Relaxed point defects in NaGeS2 (P2/m)

Each is one defect in a periodic cell, named by the atoms that it adds and removes. Nearby atoms may have rearranged, and its site needn't be the most stable one. Unless it was free, the lattice is the bulk crystal's, which may come from another functional.

Ge in place of one S atom (Ge13Na12S23, charge -4), relaxed in r2SCAN:
48
Lattice="-2.2004 7.2411 6.4205 -8.3782 -7.2411 0.438 6.1777 -7.2411 5.9825" pbc="T T T"
Ge -6.954 -7.084 0.939
S -2.512 -3.575 1.565
S -6.594 -9.095 2.159
Ge -6.379 -5.377 2.569
Na -1.08 1.801 3.233
Na -1.267 -5.437 3.314
Na -1.198 -1.77 3.289
S -3.919 -6.061 4.599
S -3.917 -1.213 4.584
S -3.862 -9.334 4.846
S 0.279 -3.632 4.847
S 0.208 -7.246 4.886
S 0.24 -0.002 4.945
S -3.726 2.08 4.877
S -8.155 -3.652 5.395
S -8.19 -0.014 5.359
Ge -3.663 -3.606 5.545
Ge 5.189 -7.259 5.894
Ge -3.439 -7.493 6.139
Na 2.022 -5.444 6.127
Ge -3.415 0.188 6.146
Na 1.945 -9.027 6.203
Na 1.966 -1.9 6.2
Ge -3.239 -10.954 6.314
Ge -3.349 3.777 6.299
Ge -1.252 -3.622 6.442
Na -6.258 -5.483 6.456
Na -6.337 -1.748 6.535
Na -6.417 1.859 6.514
Ge -1.066 -7.307 6.655
Ge -1.047 0.035 6.693
Ge -0.829 -11.008 6.847
Ge -0.952 3.679 6.779
S 3.721 -7.238 7.513
S 3.713 -3.685 7.546
S -4.596 -3.62 7.636
S -4.685 -7.338 7.931
S -0.743 -5.424 7.926
S -4.683 0.102 7.901
S -0.689 -1.818 7.975
S -0.516 -8.992 8.057
S -0.566 1.809 8.097
Na -3.393 -1.851 9.512
Na -3.324 -5.406 9.551
Na -3.341 -9.077 9.691
S 2.389 -1.752 10.863
S -5.857 -5.51 11.337
S -2.024 -3.564 11.29

Ge in place of one S atom (Ge13Na12S23, charge +3, atomic moments summing to 0.7 μB), relaxed in r2SCAN:
48
Lattice="-2.2004 7.2411 6.4205 -8.3782 -7.2411 0.438 6.1777 -7.2411 5.9825" pbc="T T T"
S -2.411 -3.736 1.334
S -6.785 -5.516 2.203
Na -1.301 -1.943 3.062
Na -1.428 1.841 3.104
Na -0.97 -5.303 3.158
S -4.088 2.011 4.415
S -4.214 -2.093 4.52
Ge -6.61 -5.983 4.637
S -3.787 -9.085 4.797
S 0.218 -7.168 4.846
S -4.106 -5.462 4.808
S 0.196 -3.322 4.898
S -7.926 -4.018 5.242
Ge -3.254 -0.059 5.219
S -8.04 -0.12 5.449
Ge 5.025 -7.297 5.789
Ge -3.418 3.539 5.963
Na 1.929 -5.363 6.129
Ge -3.545 -3.569 6.13
Ge -3.419 -10.843 6.231
Na 1.969 -9.041 6.172
Ge -3.473 -7.275 6.18
Na -6.272 1.752 6.475
Ge -1.062 -7.159 6.575
Ge -1.108 -3.567 6.606
Na -6.36 -1.944 6.578
Na 1.842 -1.796 6.567
Ge -1.006 3.367 6.597
Ge -1.033 -10.756 6.734
Ge -1.381 -0.117 6.97
Ge -9.346 -0.174 7.156
S 3.677 -7.288 7.467
S 3.65 -3.603 7.485
S -3.671 -0.025 7.464
S -0.663 -5.375 7.94
S -0.665 -8.917 8.037
S -4.637 -7.277 7.987
S -4.616 -3.478 7.997
S -0.54 5.171 7.955
S -0.651 -1.951 8.17
S -0.666 1.773 8.161
Na -6.384 -5.348 8.556
Na -3.213 -9.076 9.589
Na -3.111 -5.45 9.65
Na -3.231 -1.852 9.726
S 2.533 -1.78 10.723
S -5.864 -5.455 11.304
S -1.931 -3.663 11.47

Ge in place of one S atom (Ge13Na12S23, charge -1, atomic moments summing to 0.4 μB), relaxed in r2SCAN:
48
Lattice="-2.2004 7.2411 6.4205 -8.3782 -7.2411 0.438 6.1777 -7.2411 5.9825" pbc="T T T"
S -2.502 -3.648 1.462
S 1.601 -1.945 1.62
Ge -6.556 -5.43 2.535
Na -1.106 -1.829 3.145
Na -1.127 -5.426 3.17
Na -1.318 1.8 3.253
S -3.773 -9.032 4.817
S -3.775 -5.413 4.794
S -3.82 -1.818 4.777
S -3.833 1.787 4.777
S 0.248 -7.195 4.877
S 0.242 -3.61 4.881
S 0.211 -0.013 4.872
S -8.159 -3.673 5.303
S -8.158 -0.051 5.353
Ge 5.094 -7.256 5.804
Na 1.993 -9.026 6.135
Na 2.073 -5.418 6.092
Na 2.037 -1.813 6.093
Ge -3.373 -7.231 6.179
Ge -3.4 -3.608 6.176
Ge -3.425 -0.019 6.167
Ge -3.409 3.615 6.156
Ge -3.272 -10.846 6.253
Na -6.367 1.806 6.385
Ge -0.991 -7.197 6.648
Na -6.403 -5.445 6.579
Ge -1.012 -3.606 6.634
Na -6.448 -1.839 6.618
Ge -1.034 -0.027 6.63
Ge -1.024 3.583 6.632
Ge -0.873 -10.903 6.815
Ge -9.267 0.053 7.246
S 3.693 -7.262 7.47
S 3.697 -3.595 7.473
S -4.676 -7.218 7.899
S -4.685 -3.621 7.905
S -4.71 -0.005 7.893
S -0.579 -8.918 8.047
S -0.611 -5.378 8.02
S -0.623 -1.809 8.02
S -0.617 1.76 8.002
Na -3.323 -9.04 9.622
Na -3.338 -5.426 9.7
Na -3.369 -1.809 9.668
S 2.385 -1.819 10.785
S -5.921 -5.425 11.283
S -1.975 -3.569 11.335

S in place of one Na atom (Ge12Na11S25, charge +1), loosely relaxed in r2SCAN:
48
Lattice="-2.2004 7.2411 6.4205 -8.3782 -7.2411 0.438 6.1777 -7.2411 5.9825" pbc="T T T"
S -2.644 -3.805 1.262
S -2.434 -0.228 1.483
S 1.561 -1.826 1.621
S -7.002 -5.464 2.106
Na -1.084 1.754 3.157
Na -1.138 -5.398 3.344
Na -0.902 -1.739 3.301
S -3.635 1.802 4.605
S -3.747 -1.838 4.691
S -3.822 -9.034 4.834
S -3.803 -5.413 4.831
S 0.209 -7.213 4.913
S 0.306 -3.608 4.944
S 0.324 0.041 5.003
S -8.154 -3.658 5.358
S -8.108 0.014 5.362
Ge 5.002 -7.271 5.713
Ge -3.35 3.626 5.943
Na 1.941 -9.028 6.002
Ge -3.316 0.002 5.951
Ge -3.405 -10.858 6.217
Ge -3.406 -7.239 6.219
Ge -3.359 -3.594 6.172
Na 2.017 -5.482 6.251
Na 2.022 -1.799 6.262
Na -6.427 -1.835 6.445
Ge -1.02 -10.882 6.688
Ge -1.024 -7.235 6.69
Na -6.352 -5.36 6.725
Ge -0.985 -3.634 6.667
Ge -0.996 0.002 6.691
Ge -1.024 3.64 6.663
Ge -9.377 0.004 7.076
S -5.932 1.788 7.062
S 3.698 -3.651 7.517
S -4.814 0.163 7.685
S -4.635 -3.418 7.907
S -4.67 -7.184 7.96
S -0.617 -9.045 8.05
S -0.613 -5.42 8.063
S -0.676 -1.805 8.062
S -0.788 1.827 8.071
Na -3.27 -9.037 9.605
Na -3.326 -5.405 9.661
Na -3.25 -1.876 9.785
S 2.349 -1.798 10.668
S 2.342 1.808 10.817
S -1.934 -3.681 11.397

S in place of one Na atom (Ge12Na11S25, charge +3), loosely relaxed in r2SCAN:
48
Lattice="-2.2004 7.2411 6.4205 -8.3782 -7.2411 0.438 6.1777 -7.2411 5.9825" pbc="T T T"
S -2.417 -4.439 1.324
S -2.418 -0.289 1.623
S -6.718 -9.073 2.102
S -6.808 -5.476 2.144
Na -0.961 1.797 3.184
Na -0.709 -5.502 3.414
Na -0.872 -1.839 3.365
S -3.524 1.827 4.488
S -3.808 -9.079 4.825
S -3.771 -5.394 4.841
S -3.83 -1.735 4.794
S 0.392 0.05 4.93
S 0.351 -3.664 5.04
S 0.255 -7.489 5.051
S -8.151 -3.382 5.301
Ge 4.911 -7.361 5.79
Ge -3.197 0.127 5.929
Ge -3.27 3.49 5.976
Ge -3.5 -10.913 6.19
Ge -3.46 -7.238 6.218
Ge -3.372 -3.554 6.192
Na 2 -1.83 6.259
Na 1.929 -5.595 6.388
Na 1.93 -9.215 6.455
Na -6.331 -5.289 6.536
Na -6.353 -1.669 6.515
Ge -1.09 -7.282 6.74
Ge -1 -3.606 6.715
Ge -0.871 0.033 6.664
Ge -0.934 3.648 6.665
Ge -1.154 -10.899 6.857
Ge -9.479 -0.027 7.259
S 3.651 -3.743 7.509
S -4.636 0.705 7.677
S -4.778 -7.191 7.923
S -4.704 -3.34 7.897
S -0.528 1.852 8.032
S -0.718 -5.442 8.096
S -0.655 -1.756 8.081
S -0.682 -9.093 8.155
Na -3.531 -9.082 9.502
Na -3.569 -5.33 9.472
Na -3.393 -1.677 9.61
S 2.2 -1.906 10.836
S 2.361 1.704 10.847
S -1.986 -7.077 11.351
S -1.967 -3.737 11.42
S -0.862 -5.423 11.796

S in place of one Na atom (Ge12Na11S25, charge -1), loosely relaxed in r2SCAN:
48
Lattice="-2.2004 7.2411 6.4205 -8.3782 -7.2411 0.438 6.1777 -7.2411 5.9825" pbc="T T T"
Ge -7.294 -7.124 0.973
S -2.511 -3.499 1.437
S 1.461 -1.839 1.726
S -0.623 1.177 1.917
S -6.212 -5.241 2.072
Na -1.209 -5.345 3.204
Na -1.1 -1.687 3.271
S -3.908 1.739 4.818
S -3.651 -9.1 4.895
S 0.276 -7.18 4.901
S -3.82 -5.451 4.869
S 0.143 -3.563 4.926
S -3.836 -1.833 4.857
S 0.278 0.049 5.046
S -8.053 -3.623 5.44
S -8.313 0.005 5.529
Na 1.943 -9.11 5.966
Na 1.987 -5.34 6.031
Na 2.048 -1.772 6.03
Ge -3.454 3.594 6.097
Ge -3.357 -7.27 6.23
Ge -3.446 -3.635 6.246
Ge -3.434 -0.006 6.224
Ge -3.358 -11.016 6.354
Na -6.384 1.817 6.49
Ge -1.052 3.665 6.633
Ge -0.907 -10.877 6.731
Ge -0.975 -7.197 6.669
Ge -1.061 -3.596 6.714
Ge -1.049 0.03 6.707
Na -6.427 -5.436 6.809
Na -6.494 -1.766 6.774
S 3.863 -7.159 7.436
S 3.512 -3.578 7.436
S -0.546 -8.99 8.033
S -4.607 -7.276 7.986
S -4.707 -3.613 7.992
S -4.711 0.038 7.967
S -0.571 -5.401 8.06
S -0.727 -1.798 8.102
S -0.773 1.872 8.086
Na -3.3 -9.235 9.656
Na -3.354 -5.456 9.691
Na -3.372 -1.768 9.659
S 2.113 -1.999 10.578
S 2.321 1.816 10.762
S -2.032 -3.588 11.269
Ge 2.816 -0.19 11.849

S in place of one Na atom (Ge12Na11S25, charge -3), loosely relaxed in r2SCAN:
48
Lattice="-2.2004 7.2411 6.4205 -8.3782 -7.2411 0.438 6.1777 -7.2411 5.9825" pbc="T T T"
S -2.4 -3.447 1.379
S -6.946 -8.87 1.904
S -6.707 -5.351 1.899
Na -1.172 -5.316 3.059
Na -1.258 -1.568 3.146
S -1.157 0.844 4.483
S -3.879 -9.045 4.699
S 0.207 -7.247 4.702
S -3.742 -5.388 4.793
S 0.204 -3.589 4.799
S -4.215 1.957 4.793
S -3.798 -1.84 4.851
S -7.83 -3.521 5.411
Ge 4.946 -7.149 5.585
Na 2.08 -9.065 5.762
S 0.049 -0.172 5.768
Na 1.957 -5.398 5.921
Ge -3.389 3.65 5.997
Ge -3.416 -10.864 6.07
Ge -3.387 -7.255 6.074
Ge -3.309 -3.573 6.198
Ge -3.239 0.162 6.187
Na 2.006 -1.951 6.335
Ge -1.018 -10.865 6.506
Ge -0.995 -7.329 6.5
Ge -0.967 3.687 6.514
Na -6.403 1.886 6.608
Ge -0.885 -3.68 6.679
Na -6.31 -1.698 6.652
Ge -9.429 0.123 6.965
Na -6.547 -5.384 7.066
S 3.534 -7.204 7.184
S 3.759 -3.72 7.391
Ge -1.146 -0.07 7.774
S -0.566 -9.11 7.886
S -4.585 -7.303 7.872
S -0.555 -5.637 7.897
S -4.789 0.102 7.887
S -4.586 -3.628 7.953
S -0.598 2.335 8.215
S -0.085 -2.446 8.288
Na -3.178 -5.466 9.466
Na -3.164 -9.258 9.565
Na -3.461 -1.716 9.551
S 2.499 -1.714 10.6
S -6.02 -5.349 11.022
S -1.974 -7.208 11.204
S -1.99 -3.592 11.157

S in place of one Ge atom (Ge11Na12S25, charge -2), loosely relaxed in r2SCAN:
48
Lattice="-2.2004 7.2411 6.4205 -8.3782 -7.2411 0.438 6.1777 -7.2411 5.9825" pbc="T T T"
S -2.461 -3.608 1.499
S 2.047 -2.53 2.136
S -6.545 -4.889 2.407
Na -0.708 -1.828 2.951
Na -1.071 -5.419 3.131
Na -0.799 1.85 3.074
S -3.96 -1.826 4.739
S -3.74 -9.018 4.824
S -3.902 -5.421 4.765
S -3.723 1.83 4.786
S 0.257 -7.187 4.892
S 0.224 -3.629 4.896
S 0.276 -0.039 4.867
S -8.153 -3.611 5.449
Na 2.102 -5.413 6.017
Na 2.052 -1.834 6.049
Ge -3.472 -3.598 6.114
Ge -3.445 -0.034 6.092
Ge -3.284 -10.846 6.216
Na 2.027 -9.03 6.185
Ge -3.403 -7.178 6.167
Ge -3.339 3.648 6.201
Ge -1.028 -7.136 6.631
Ge -1.081 -3.608 6.604
Ge -1.069 -0.096 6.562
Na -6.48 -5.43 6.71
Ge -0.903 -10.783 6.824
Na -6.61 -1.791 6.911
S -9.618 -0.403 6.873
Ge -0.936 3.64 6.851
Na -6.672 1.791 6.98
S 3.888 -7.232 7.37
S 3.709 -3.634 7.443
S -4.678 -7.244 7.91
S -4.671 -3.608 7.907
S -4.669 0.007 7.881
S -0.652 -8.818 8.044
S -0.68 -5.351 8.017
S -0.671 -1.856 7.986
S -0.723 1.573 7.993
Na -3.32 -9.1 9.644
Na -3.327 -5.37 9.64
Na -3.305 -1.798 9.633
S 2.215 -1.885 10.687
S -5.944 -5.364 11.132
S -2.134 -7.217 11.327
S -1.949 -3.56 11.392
Ge 2.806 -0.03 11.937

S in place of one Ge atom (Ge11Na12S25, charge -4), loosely relaxed in r2SCAN:
48
Lattice="-2.2004 7.2411 6.4205 -8.3782 -7.2411 0.438 6.1777 -7.2411 5.9825" pbc="T T T"
S -2.477 -3.686 1.412
S -6.829 -5.034 2.168
S 1.598 -2.703 2.414
Na -0.901 -5.369 3.047
Na -0.995 -1.834 3.035
Na -0.944 1.789 3.06
S -4.134 -12.049 4.479
S -3.811 -8.744 4.804
S -3.909 -5.318 4.829
S -3.854 -1.854 4.78
S -3.589 1.728 4.767
S 0.271 -0.1 4.905
S 0.228 -7.175 4.967
S 0.141 -3.66 5.011
S -8.056 -3.716 5.447
Na 2.258 -5.442 5.918
Ge -3.451 -10.707 6.033
Na 2.22 -9.017 5.953
Na 2.047 -1.836 6.038
Ge -3.348 -0.057 6.136
Ge -3.283 3.606 6.143
Ge -3.427 -7.059 6.223
Ge -3.446 -3.592 6.228
Na -6.337 -1.79 6.418
Ge -1.084 -10.759 6.695
Ge -1.05 -7.116 6.716
Ge -0.993 -0.135 6.669
Ge -1.07 -3.662 6.778
Ge -0.929 3.999 6.762
Na -6.769 1.76 6.949
Na -6.617 -5.442 6.993
S -8.997 -0.818 6.998
S 4.026 -7.263 7.253
S 3.703 -3.555 7.41
S -4.666 0.006 7.86
S -0.723 -8.887 8.034
S -4.697 -7.197 7.972
S -4.721 -3.565 7.966
S -0.696 1.543 8.014
S -0.632 -1.902 8.113
S -0.67 -5.411 8.176
Na -3.314 -9.137 9.647
Na -3.367 -1.752 9.681
Na -3.678 -5.403 9.925
S 2.408 -2.029 10.653
S -2.006 -7.283 11.212
S -1.992 -3.543 11.341
Ge 3.239 0.017 11.89

S in place of one Ge atom (Ge11Na12S25, charge -6), loosely relaxed in r2SCAN:
48
Lattice="-2.2004 7.2411 6.4205 -8.3782 -7.2411 0.438 6.1777 -7.2411 5.9825" pbc="T T T"
S -2.541 -3.702 1.611
S -2.428 -0.014 1.593
S 1.652 -2.028 1.921
S -6.774 -4.936 2.364
Na -1.007 -5.367 3.21
Na -0.983 -1.797 3.182
Na -0.981 1.819 3.2
S 4.299 -5.445 4.421
S -4.642 -6.065 4.479
S -3.759 -1.656 4.724
S -3.846 -9.244 4.81
S 0.213 -7.212 4.866
S -7.005 0.069 4.868
S -3.599 1.795 4.907
S 0.364 -3.599 4.955
S 0.242 0.01 5.002
S -8.199 -3.611 5.506
Ge -3.378 -3.748 5.834
Ge 5.288 -7.284 5.857
Ge -3.633 -7.271 5.968
Ge -3.445 -11.008 6.184
Na 2.028 -9.019 6.239
Na 2.015 -1.814 6.21
Ge -3.384 -0.064 6.226
Na 2.036 -5.476 6.253
Ge -3.435 3.629 6.275
Ge -1.216 -7.064 6.509
Ge -1.052 -3.405 6.642
Ge -1.083 -10.848 6.728
Na -6.384 -5.404 6.658
Ge -1.003 -0.039 6.779
Na -6.627 -1.738 6.889
Ge -1.059 3.748 6.863
Na -6.825 1.644 7.083
S 3.722 -3.608 7.568
S -4.552 -3.62 7.767
S -0.875 -8.838 7.882
S -4.633 -7.283 7.919
S -0.681 -5.357 7.93
S -4.597 -0.019 8.032
S -0.693 1.776 8.096
S -0.272 -1.66 8.179
Na -3.129 -5.491 9.605
Na -3.232 -1.904 9.585
Na -3.175 -8.994 9.708
S 2.112 -1.976 10.883
S -1.954 -3.602 11.406
S -2.807 -7.192 11.706

S in place of one Ge atom (Ge11Na12S25, charge +1, atomic moments summing to 0.7 μB), loosely relaxed in r2SCAN:
48
Lattice="-2.2004 7.2411 6.4205 -8.3782 -7.2411 0.438 6.1777 -7.2411 5.9825" pbc="T T T"
S -2.444 -3.615 1.489
S 1.442 -1.853 1.546
S -6.763 -5.014 2.414
Na -1.055 1.85 3.144
Na -1.071 -5.446 3.192
Na -1.226 -1.822 3.284
S -3.756 -9.062 4.798
S -3.818 -5.409 4.773
S -3.871 -1.814 4.8
S -3.873 1.764 4.763
S 0.308 -7.258 4.888
S 0.259 -3.597 4.859
S 0.219 0.028 4.88
S -8.102 -3.582 5.335
S -8.306 -0.151 5.553
Ge 4.915 -7.316 5.651
Ge -3.372 -7.212 6.145
Na 1.976 -5.42 6.143
Na 2.001 -1.783 6.149
Ge -3.456 3.542 6.125
Ge -3.398 -3.616 6.17
Ge -3.448 -0.01 6.174
Ge -3.342 -10.815 6.25
Na 1.945 -9.073 6.256
Ge -0.989 -7.155 6.614
Na -6.35 -5.442 6.597
Ge -1.004 -3.583 6.608
Ge -1.048 -0.003 6.623
Ge -1.071 3.504 6.561
Na -6.342 -1.875 6.751
Ge -0.982 -10.735 6.852
S -9.466 -0.214 7.153
Na -6.607 1.8 7.198
S 3.641 -3.655 7.45
S 3.795 -7.253 7.451
S -4.622 -7.244 7.901
S -4.623 -3.651 7.944
S -0.581 -5.359 7.995
S -0.615 -1.788 7.997
S -4.661 -0.027 7.957
S -0.617 1.807 8.01
S -0.604 -8.831 8.1
Na -3.346 -9.118 9.524
Na -3.234 -5.425 9.607
Na -3.253 -1.86 9.673
S 2.437 -1.843 10.707
S -5.725 -5.47 11.237
S -1.936 -3.733 11.503

S in place of one Ge atom (Ge11Na12S25, charge -1, atomic moments summing to 0.7 μB), loosely relaxed in r2SCAN:
48
Lattice="-2.2004 7.2411 6.4205 -8.3782 -7.2411 0.438 6.1777 -7.2411 5.9825" pbc="T T T"
S -2.457 -3.599 1.495
S 1.841 -2.371 2
S -6.597 -4.895 2.424
Na -0.831 -1.841 3.028
Na -1.065 -5.436 3.137
Na -0.911 1.868 3.135
S -3.877 -5.43 4.75
S -3.927 -1.819 4.733
S -3.753 -9.047 4.784
S -3.766 1.818 4.783
S 0.277 -7.231 4.888
S 0.232 -3.649 4.878
S 0.266 -0.025 4.853
S -8.147 -3.584 5.434
Ge 5.034 -7.242 5.574
Ge -3.405 -7.209 6.133
Na 2.047 -5.424 6.094
Ge -3.458 -3.604 6.102
Na 2.018 -1.838 6.068
Ge -3.439 -0.037 6.103
Ge -3.313 -10.84 6.197
Na 2.031 -9.049 6.166
Ge -3.322 3.587 6.216
Ge -1.032 -7.146 6.606
Na -6.432 -5.437 6.63
Ge -1.069 -3.629 6.588
Ge -1.052 -0.105 6.563
Ge -0.942 -10.776 6.814
Ge -0.943 3.544 6.823
Na -6.595 -1.822 6.965
S -9.503 0.002 6.992
Na -6.594 1.83 7.036
S 3.893 -7.228 7.395
S 3.693 -3.641 7.43
S -4.67 -7.254 7.881
S -4.663 -3.619 7.893
S -4.658 -0.008 7.892
S -0.668 -8.83 8.038
S -0.669 -5.373 8.007
S -0.655 -1.873 7.973
S -0.659 1.57 8.002
Na -3.349 -9.121 9.583
Na -3.346 -5.38 9.58
Na -3.277 -1.828 9.625
S 2.436 -1.855 10.723
S -5.934 -5.389 11.149
S -2.165 -7.241 11.349
S -1.949 -3.647 11.412

S in place of one Ge atom (Ge11Na12S25, charge -3, atomic moments summing to 0.6 μB), loosely relaxed in r2SCAN:
48
Lattice="-2.2004 7.2411 6.4205 -8.3782 -7.2411 0.438 6.1777 -7.2411 5.9825" pbc="T T T"
S -2.448 -3.651 1.542
S 2.038 -2.535 2.085
S -6.581 -4.905 2.373
Na -0.636 -1.789 2.833
Na -0.829 1.819 2.976
Na -1.045 -5.42 3.141
S -3.737 -8.862 4.843
S -3.879 -5.376 4.817
S -3.997 -1.867 4.77
S -3.775 1.676 4.817
S 0.257 -7.167 4.922
S 0.237 -3.606 4.889
S 0.261 -0.03 4.864
S -8.155 -3.648 5.429
S -8.261 -0.009 5.359
Na 2.189 -5.387 5.964
Na 2.05 -1.795 6.09
Ge -3.462 -0.117 6.134
Ge -3.296 -10.724 6.186
Na 2.058 -9.044 6.212
Ge -3.388 -7.108 6.221
Ge -3.448 -3.583 6.154
Ge -3.392 3.533 6.18
Ge -1.046 -3.607 6.618
Ge -1.076 -0.114 6.57
Ge -1.007 -7.102 6.681
Ge -0.931 -10.748 6.825
S -9.72 -0.453 6.754
Ge -0.986 3.647 6.801
Na -6.542 -5.407 6.856
Na -6.618 -1.815 6.93
Na -6.678 1.775 7.01
S 3.938 -7.248 7.199
S 3.725 -3.581 7.45
S -4.662 -0.034 7.942
S -4.665 -7.201 7.971
S -4.627 -3.608 7.958
S -0.607 -1.857 7.989
S -0.725 1.566 7.985
S -0.614 -8.798 8.075
S -0.609 -5.321 8.054
Na -3.345 -9.108 9.707
Na -3.336 -5.358 9.748
Na -3.287 -1.797 9.693
S 2.12 -2.232 10.621
S -5.944 -5.056 11.084
S -1.922 -3.55 11.42
Ge 2.702 -0.072 11.62

One interstitial Na atom (Ge24Na25S48, charge +1), relaxed in r2SCAN:
97
Lattice="0 14.4822 0 10.5786 7.2411 -6.8586 -3.9773 7.2411 -12.4031" pbc="T T T"
Na 5.485 12.673 -16.062
Na 5.486 16.29 -16.061
Na 5.521 19.907 -16.083
Na 5.525 23.531 -16.082
S 2.827 12.668 -14.479
S 2.826 16.293 -14.478
S 2.835 19.915 -14.491
S 2.837 23.529 -14.49
S 6.9 14.482 -14.37
S 6.874 18.099 -14.359
S 6.855 21.719 -14.361
S 6.876 25.347 -14.36
S -1.514 10.874 -13.953
S -1.513 18.081 -13.954
S -1.505 21.719 -13.976
S -1.496 14.478 -13.934
Ge 3.225 10.864 -13.091
Ge 3.23 14.48 -13.099
Ge 3.224 18.098 -13.092
Ge 3.212 21.721 -13.106
Na 8.583 12.659 -13.024
Na 8.584 16.306 -13.026
Na 0.303 9.092 -12.913
Na 0.299 19.864 -12.91
Na 0.232 12.677 -12.652
Na 0.232 16.277 -12.651
Ge 5.61 10.86 -12.618
Ge 5.62 14.483 -12.627
Ge 5.609 18.104 -12.616
Ge 5.6 21.724 -12.612
Ge -2.827 21.72 -12.277
Ge -2.774 10.884 -12.211
Ge -2.767 14.477 -12.197
Ge -2.773 18.072 -12.212
S 1.931 10.839 -11.369
S 1.962 14.48 -11.358
S 1.93 18.12 -11.37
S 1.897 21.721 -11.371
S 5.996 9.044 -11.229
S 6.008 12.673 -11.24
S 6.008 16.291 -11.238
S 5.996 19.92 -11.23
S -2.438 9.019 -10.842
S -2.36 12.665 -10.812
S -2.361 16.29 -10.814
S -2.434 19.938 -10.845
Na -0.485 7.238 -9.8
Na 3.329 9.053 -9.653
Na 3.299 12.668 -9.65
Na 3.33 19.902 -9.652
Na 3.298 16.294 -9.648
S 8.97 9.054 -8.522
S 9.003 12.664 -8.486
S 9.002 16.295 -8.488
S 8.971 19.905 -8.522
S 0.678 9.028 -7.988
S 0.614 12.669 -8.042
S 0.613 16.294 -8.044
S 0.68 19.937 -7.99
S 4.667 7.238 -7.929
S 4.666 10.863 -7.941
S 4.667 14.479 -7.945
S 4.669 18.097 -7.939
Ge 9.342 7.239 -7.147
Ge 9.385 10.848 -7.115
Ge 9.396 14.48 -7.106
Ge 9.386 18.111 -7.116
Na 6.395 9.062 -6.664
Na 6.401 12.674 -6.664
Ge 1.01 14.481 -6.659
Na 6.398 16.281 -6.663
Na 6.397 19.898 -6.663
Ge 1.054 7.241 -6.559
Ge 1.025 10.903 -6.63
Ge 1.025 18.061 -6.634
Ge 3.444 7.241 -6.159
Ge 3.419 10.864 -6.188
Na -1.993 12.673 -6.219
Ge 3.404 14.481 -6.203
Na -1.994 16.286 -6.222
Ge 3.419 18.101 -6.189
S 8.111 7.24 -5.384
S 8.125 10.859 -5.372
S 8.126 14.479 -5.369
S 8.126 18.099 -5.372
S -0.266 3.615 -4.919
S -0.283 7.24 -4.878
S -0.269 10.863 -4.916
S -0.269 14.48 -4.929
S 3.82 5.42 -4.792
S 3.822 9.062 -4.791
S 3.803 12.675 -4.81
S 3.801 16.288 -4.812
Na 1.097 5.431 -3.216
Na 1.097 9.045 -3.219
Na 1.099 12.664 -3.24
Na 1.099 16.289 -3.24

One Na vacancy (Ge24Na23S48, charge -1), relaxed in r2SCAN:
95
Lattice="0 14.4822 0 10.5786 7.2411 -6.8586 -3.9773 7.2411 -12.4031" pbc="T T T"
Na 5.504 12.669 -16.054
Na 5.477 16.296 -16.063
Na 5.505 19.912 -16.054
Na 5.528 23.537 -16.041
S 2.929 23.535 -14.479
S 2.815 12.658 -14.446
S 2.812 16.293 -14.438
S 2.815 19.928 -14.447
S 6.886 21.713 -14.359
S 6.888 25.356 -14.358
S 6.846 14.493 -14.347
S 6.849 18.095 -14.346
S -1.568 10.84 -13.954
S -1.571 21.748 -13.955
S -1.482 14.467 -13.915
S -1.486 18.117 -13.915
Na 8.581 12.684 -13.072
Ge 3.187 14.464 -13.065
Na 8.584 16.291 -13.073
Ge 3.187 18.121 -13.067
Na 8.581 19.903 -13.07
Na 8.577 23.532 -13.07
Ge 3.198 10.833 -13.048
Ge 3.195 21.753 -13.05
Ge 5.594 10.863 -12.629
Na 0.214 12.522 -12.626
Ge 5.578 14.475 -12.604
Na 0.21 16.294 -12.624
Ge 5.579 18.115 -12.604
Na 0.208 20.064 -12.631
Ge 5.591 21.727 -12.63
Ge -2.774 10.832 -12.198
Ge -2.765 14.464 -12.184
Ge -2.766 18.118 -12.184
Ge -2.776 21.753 -12.198
S 1.992 10.84 -11.291
S 1.907 14.469 -11.333
S 1.907 18.119 -11.334
S 1.987 21.746 -11.294
S 6.033 9.053 -11.247
S 6.019 12.672 -11.233
S 5.977 16.295 -11.231
S 6.019 19.917 -11.234
S -2.508 9.052 -10.766
S -2.393 12.659 -10.803
S -2.39 16.291 -10.81
S -2.394 19.925 -10.805
Na 3.322 12.662 -9.654
Na 3.322 19.926 -9.658
Na 3.348 9.051 -9.639
Na 3.288 16.294 -9.65
S 8.956 12.669 -8.469
S 9.001 16.293 -8.474
S 8.956 19.918 -8.47
S 8.943 9.053 -8.448
S 0.621 9.051 -8.036
S 0.62 12.668 -8.033
S 0.617 16.293 -8.038
S 0.62 19.917 -8.034
S 4.684 7.237 -7.917
S 4.684 10.868 -7.915
S 4.663 14.486 -7.93
S 4.663 18.1 -7.931
Ge 9.383 7.242 -7.068
Ge 9.384 10.864 -7.068
Ge 9.399 14.474 -7.101
Ge 9.397 18.114 -7.102
Ge 1.002 14.481 -6.651
Ge 1.002 18.104 -6.651
Ge 1.011 7.245 -6.649
Na 6.405 9.053 -6.63
Ge 1.01 10.856 -6.65
Na 6.401 12.687 -6.628
Na 6.403 16.292 -6.632
Na 6.401 19.901 -6.634
Ge 3.401 7.239 -6.189
Ge 3.4 10.865 -6.188
Ge 3.392 14.489 -6.19
Ge 3.392 18.099 -6.19
S 8.135 14.493 -5.354
S 8.132 18.094 -5.356
S 8.09 7.23 -5.338
S 8.09 10.876 -5.338
S -0.283 3.626 -4.925
S -0.262 7.244 -4.91
S -0.261 10.858 -4.91
S -0.282 14.477 -4.924
S 3.782 5.427 -4.806
S 3.786 9.052 -4.803
S 3.782 12.677 -4.806
S 3.781 16.294 -4.804
Na 1.072 5.423 -3.179
Na 1.12 9.048 -3.196
Na 1.077 12.682 -3.181
Na 1.048 16.297 -3.199
